Relaxed crystal structures

V3O5 (Cm), relaxed in r2SCAN+U:
{"group": "Cm", "cell": {"a": 9.736, "b": 3.704, "c": 9.961, "beta": 90.49}, "sites": [["V", "2a", 0, 0, 0], ["V", "2a", 0.0009, 0, 0.3754], ["V", "2a", 0.0493, 0, 0.6899], ["V", "2a", 0.676, 0, 0.1923], ["V", "2a", 0.726, 0, 0.5053], ["V", "2a", 0.7274, 0, 0.8829], ["O", "2a", 0.1024, 0, 0.1991], ["O", "2a", 0.166, 0, 0.5086], ["O", "2a", 0.1755, 0, 0.8748], ["O", "2a", 0.5537, 0, 0.0172], ["O", "2a", 0.5571, 0, 0.3681], ["O", "2a", 0.625, 0, 0.6931], ["O", "2a", 0.8136, 0, 0.0558], ["O", "2a", 0.8268, 0, 0.3259], ["O", "2a", 0.9133, 0, 0.8279], ["O", "2a", 0.9145, 0, 0.5565]]}
